Relaxed structures: P-4m2 Ga2AsP(001) [zincblende (100)] on Pnma Ba3GeO(010)

4 cells of Ga2AsP(001) on 1 of Ba3GeO(010), with [010] along [001]; the film is strained by −3.0% and −4.0% in the plane and +3.2% along its normal. The learned potential PET-MAD placed the film on the substrate, for up to three pairs of terminations. DFT then relaxed up to 6 Å on each side of the interface, with the rest of the substrate held and the rest of the film rigid, and the same atoms of each slab alone.

The interface (16 As, 30 Ba, 32 Ga, 10 Ge, 10 O and 16 P atoms), relaxed in r2SCAN+rVV10:
114
Lattice="7.5074 0 0 0 7.5859 0 0 0 64" pbc="T T F"
Ba 5.199 1.669 7.547
O 4.145 3.684 7.485
Ba 5.694 5.381 7.655
Ba 2.91 3.92 9.625
Ba 0.664 0.147 9.806
Ge 7.208 3.423 9.783
Ge 3.862 7.307 9.882
Ba 5.333 1.646 12.037
Ba 5.843 5.399 12.013
O 0.057 7.572 12.367
O 3.684 3.782 12.462
Ba 1.61 2.164 12.858
Ba 2.143 5.957 12.858
Ge 3.682 0.236 15.13
Ba 4.296 3.687 15.13
Ge 0.071 4.029 15.13
Ba 6.965 7.48 15.13
Ba 1.61 2.164 17.403
Ba 2.143 5.957 17.403
O 0 0 17.805
O 3.754 3.793 17.805
Ba 5.364 1.629 18.208
Ba 5.897 5.422 18.208
Ba 0.542 0.106 20.481
Ge 7.436 3.557 20.481
Ba 3.212 3.899 20.481
Ge 3.825 7.35 20.481
Ba 5.364 1.629 22.753
Ba 5.897 5.422 22.753
O 0 0 23.156
O 3.754 3.793 23.156
Ba 1.61 2.164 23.558
Ba 2.143 5.957 23.558
Ge 3.682 0.236 25.831
Ba 4.296 3.687 25.831
Ge 0.071 4.029 25.831
Ba 6.965 7.48 25.831
Ba 1.61 2.164 28.104
Ba 2.143 5.957 28.104
O 3.779 3.846 28.427
O 7.497 0.061 28.5
Ba 5.786 5.612 28.824
Ba 5.423 1.807 28.876
Ge 0.1 3.737 30.682
Ge 3.717 7.497 30.831
Ba 0.421 0.093 31.283
Ba 3.368 3.935 31.386
O 4.118 3.448 33.751
Ba 6.688 3.933 33.833
Ba 4.13 0.595 34.104
Ga 7.342 0.429 34.942
Ga 3.111 3.845 35.236
P 2.638 5.981 35.94
P 6.381 6.058 36.035
P 2.365 1.908 36.206
P 6.217 2.187 36.236
Ga 0.761 5.901 37.422
Ga 4.503 5.953 37.455
Ga 4.336 2.03 37.605
Ga 0.555 2.166 37.664
As 0.676 0.18 39.008
As 4.417 4.032 38.966
As 0.667 4.098 39.041
As 4.401 0.159 39.071
Ga 2.516 0.216 40.532
Ga 6.315 0.209 40.511
Ga 2.563 4.026 40.505
Ga 6.273 4.025 40.503
P 2.54 2.118 41.892
P 6.294 2.118 41.892
P 2.54 5.911 41.892
P 6.294 5.911 41.892
Ga 0.663 2.118 43.284
Ga 4.417 2.118 43.284
Ga 0.663 5.911 43.284
Ga 4.417 5.911 43.284
As 0.663 0.222 44.761
As 4.417 0.222 44.761
As 0.663 4.015 44.761
As 4.417 4.015 44.761
Ga 2.54 0.222 46.255
Ga 6.294 0.222 46.255
Ga 2.54 4.015 46.255
Ga 6.294 4.015 46.255
P 2.54 2.118 47.632
P 6.294 2.118 47.632
P 2.54 5.911 47.632
P 6.294 5.911 47.632
Ga 0.663 2.118 49.024
Ga 4.417 2.118 49.024
Ga 0.663 5.911 49.024
Ga 4.417 5.911 49.024
As 0.663 0.222 50.501
As 4.417 0.222 50.501
As 0.663 4.015 50.501
As 4.417 4.015 50.501
Ga 2.54 0.222 51.995
Ga 6.294 0.222 51.995
Ga 2.54 4.015 51.995
Ga 6.294 4.015 51.995
P 2.539 2.107 53.361
P 6.293 2.129 53.36
P 2.539 5.922 53.36
P 6.293 5.9 53.361
Ga 0.663 2.118 54.778
Ga 4.417 2.118 54.779
Ga 0.663 5.911 54.779
Ga 4.417 5.911 54.778
As 0.283 0.222 56.333
As 4.793 0.221 56.34
As 1.039 4.014 56.34
As 4.037 4.015 56.333
Ga 2.538 0.219 56.496
Ga 6.291 4.012 56.496

The strained slab of P-4m2 Ga2AsP(001) [zincblende (100)] alone (16 As, 32 Ga and 16 P atoms), relaxed in r2SCAN+rVV10:
64
Lattice="7.5074 0 0 0 7.5859 0 0 0 33.6" pbc="T T F"
Ga 6.349 0.249 6.449
Ga 2.595 4.041 6.449
P 2.596 1.855 6.641
P 6.349 2.435 6.641
P 6.35 5.648 6.641
P 2.596 6.228 6.64
Ga 0.719 2.145 8.117
Ga 4.473 2.145 8.118
Ga 0.719 5.938 8.117
Ga 4.473 5.938 8.117
As 0.714 0.249 9.612
As 4.478 0.248 9.612
As 0.724 4.041 9.612
As 4.468 4.042 9.612
Ga 2.596 0.249 11.099
Ga 6.35 0.249 11.106
Ga 2.596 4.042 11.106
Ga 6.35 4.042 11.099
P 2.596 2.145 12.479
P 6.349 2.145 12.479
P 2.596 5.938 12.479
P 6.349 5.938 12.479
Ga 0.719 2.145 13.871
Ga 4.473 2.145 13.871
Ga 0.719 5.938 13.871
Ga 4.473 5.938 13.871
As 0.719 0.249 15.348
As 4.472 0.249 15.348
As 0.719 4.042 15.348
As 4.472 4.042 15.348
Ga 2.596 0.249 16.841
Ga 6.349 0.249 16.841
Ga 2.596 4.042 16.841
Ga 6.349 4.042 16.841
P 2.596 2.145 18.219
P 6.349 2.145 18.219
P 2.596 5.938 18.219
P 6.349 5.938 18.219
Ga 0.719 2.145 19.611
Ga 4.473 2.145 19.611
Ga 0.719 5.938 19.611
Ga 4.473 5.938 19.611
As 0.719 0.249 21.088
As 4.472 0.249 21.088
As 0.719 4.042 21.088
As 4.472 4.042 21.088
Ga 2.596 0.249 22.582
Ga 6.349 0.249 22.582
Ga 2.596 4.042 22.582
Ga 6.349 4.042 22.582
P 2.595 2.133 23.947
P 6.349 2.156 23.947
P 2.595 5.949 23.947
P 6.349 5.926 23.947
Ga 0.719 2.145 25.365
Ga 4.473 2.145 25.365
Ga 0.719 5.938 25.365
Ga 4.472 5.938 25.365
As 0.339 0.249 26.92
As 4.849 0.248 26.927
As 1.095 4.041 26.927
As 4.093 4.042 26.92
Ga 2.593 0.246 27.082
Ga 6.347 4.039 27.082

The interface (16 As, 30 Ba, 32 Ga, 10 Ge, 10 O and 16 P atoms), relaxed in r2SCAN+rVV10:
114
Lattice="7.5074 0 0 0 7.5859 0 0 0 64" pbc="T T F"
Ba 5.199 1.669 7.529
O 4.145 3.684 7.467
Ba 5.694 5.381 7.636
Ba 2.91 3.92 9.607
Ba 0.664 0.147 9.787
Ge 7.208 3.423 9.765
Ge 3.862 7.307 9.863
Ba 5.333 1.646 12.019
Ba 5.843 5.399 11.994
O 0.057 7.572 12.349
O 3.684 3.782 12.444
Ba 1.61 2.164 12.839
Ba 2.143 5.957 12.839
Ge 3.682 0.236 15.112
Ba 4.296 3.687 15.112
Ge 0.071 4.029 15.112
Ba 6.965 7.48 15.112
Ba 1.61 2.164 17.384
Ba 2.143 5.957 17.384
O 0 0 17.787
O 3.754 3.793 17.787
Ba 5.364 1.629 18.19
Ba 5.897 5.422 18.19
Ba 0.542 0.106 20.462
Ge 7.436 3.557 20.462
Ba 3.212 3.899 20.462
Ge 3.825 7.35 20.462
Ba 5.364 1.629 22.735
Ba 5.897 5.422 22.735
O 0 0 23.137
O 3.754 3.793 23.137
Ba 1.61 2.164 23.54
Ba 2.143 5.957 23.54
Ge 3.682 0.236 25.813
Ba 4.296 3.687 25.813
Ge 0.071 4.029 25.813
Ba 6.965 7.48 25.813
Ba 1.61 2.164 28.085
Ba 2.143 5.957 28.085
O 3.777 3.852 28.41
O 7.498 0.072 28.488
Ba 5.782 5.63 28.792
Ba 5.425 1.818 28.864
Ge 0.098 3.761 30.656
Ge 3.724 7.499 30.81
Ba 0.425 0.116 31.258
Ba 3.371 3.945 31.351
O 4.118 3.442 33.712
Ba 6.713 3.976 33.792
Ba 4.164 0.644 34.064
Ga 7.381 0.542 34.914
Ga 3.12 3.86 35.201
As 2.517 6.064 35.936
As 6.263 6.118 36.047
As 2.224 1.866 36.197
As 6.104 2.329 36.283
Ga 0.635 5.943 37.548
Ga 4.369 6.001 37.579
Ga 4.211 2.06 37.727
Ga 0.456 2.219 37.802
P 0.553 0.231 39.032
P 4.281 4.07 38.983
P 4.276 0.203 39.101
P 0.554 4.143 39.072
Ga 6.192 0.259 40.438
Ga 2.444 4.081 40.438
Ga 6.147 4.077 40.42
Ga 2.393 0.266 40.458
As 2.423 2.171 41.917
As 6.177 2.171 41.917
As 2.423 5.964 41.917
As 6.177 5.964 41.917
Ga 0.547 2.171 43.411
Ga 4.3 2.171 43.411
Ga 0.547 5.964 43.411
Ga 4.3 5.964 43.411
P 0.547 0.275 44.788
P 4.3 0.275 44.788
P 0.547 4.068 44.788
P 4.3 4.068 44.788
Ga 2.424 0.275 46.181
Ga 6.178 0.275 46.181
Ga 2.424 4.068 46.181
Ga 6.178 4.068 46.181
As 2.423 2.171 47.657
As 6.177 2.171 47.657
As 2.423 5.964 47.657
As 6.177 5.964 47.657
Ga 0.547 2.171 49.151
Ga 4.3 2.171 49.151
Ga 0.547 5.964 49.151
Ga 4.3 5.964 49.151
P 0.547 0.275 50.529
P 4.3 0.275 50.529
P 0.547 4.068 50.529
P 4.3 4.068 50.529
Ga 2.424 0.275 51.921
Ga 6.178 0.275 51.921
Ga 2.424 4.068 51.921
Ga 6.178 4.068 51.921
As 2.423 2.167 53.385
As 6.176 2.174 53.386
As 2.422 5.967 53.386
As 6.176 5.96 53.385
Ga 0.546 2.169 54.899
Ga 4.3 2.169 54.899
Ga 0.546 5.962 54.899
Ga 4.3 5.962 54.899
P 0.257 0.273 56.355
P 4.588 0.274 56.356
P 0.835 4.067 56.356
P 4.011 4.066 56.355
Ga 2.423 0.271 56.506
Ga 6.177 4.064 56.506

The strained slab of P-4m2 Ga2AsP(001) [zincblende (100)] alone (16 As, 32 Ga and 16 P atoms), relaxed in r2SCAN+rVV10:
64
Lattice="7.5074 0 0 0 7.5859 0 0 0 33.6" pbc="T T F"
Ga 6.259 0.316 6.471
Ga 2.506 4.109 6.471
As 2.506 1.82 6.644
As 6.259 2.605 6.646
As 6.259 5.613 6.645
As 2.506 6.399 6.645
Ga 0.629 2.212 8.232
Ga 4.382 2.212 8.232
Ga 0.629 6.005 8.232
Ga 4.382 6.006 8.232
P 0.612 0.316 9.627
P 4.398 0.316 9.627
P 0.644 4.109 9.627
P 4.366 4.109 9.627
Ga 2.505 0.316 11.007
Ga 6.258 0.316 11.027
Ga 2.505 4.109 11.027
Ga 6.259 4.109 11.007
As 2.503 2.212 12.491
As 6.257 2.212 12.491
As 2.503 6.005 12.491
As 6.257 6.005 12.491
Ga 0.627 2.213 13.985
Ga 4.38 2.213 13.985
Ga 0.627 6.006 13.985
Ga 4.38 6.006 13.985
P 0.627 0.316 15.362
P 4.38 0.316 15.362
P 0.627 4.109 15.362
P 4.38 4.109 15.362
Ga 2.504 0.316 16.754
Ga 6.258 0.316 16.754
Ga 2.504 4.109 16.754
Ga 6.258 4.109 16.754
As 2.503 2.212 18.231
As 6.257 2.212 18.231
As 2.503 6.005 18.231
As 6.257 6.005 18.231
Ga 0.627 2.213 19.725
Ga 4.38 2.213 19.725
Ga 0.627 6.006 19.725
Ga 4.38 6.006 19.725
P 0.627 0.316 21.102
P 4.38 0.316 21.102
P 0.627 4.109 21.102
P 4.38 4.109 21.102
Ga 2.504 0.316 22.495
Ga 6.258 0.316 22.495
Ga 2.504 4.109 22.495
Ga 6.258 4.109 22.495
As 2.503 2.208 23.959
As 6.256 2.215 23.959
As 2.502 6.008 23.959
As 6.256 6.001 23.959
Ga 0.626 2.211 25.473
Ga 4.38 2.211 25.473
Ga 0.626 6.004 25.473
Ga 4.38 6.004 25.473
P 0.337 0.314 26.929
P 4.668 0.315 26.93
P 0.915 4.108 26.93
P 4.091 4.107 26.929
Ga 2.503 0.312 27.079
Ga 6.257 4.106 27.079
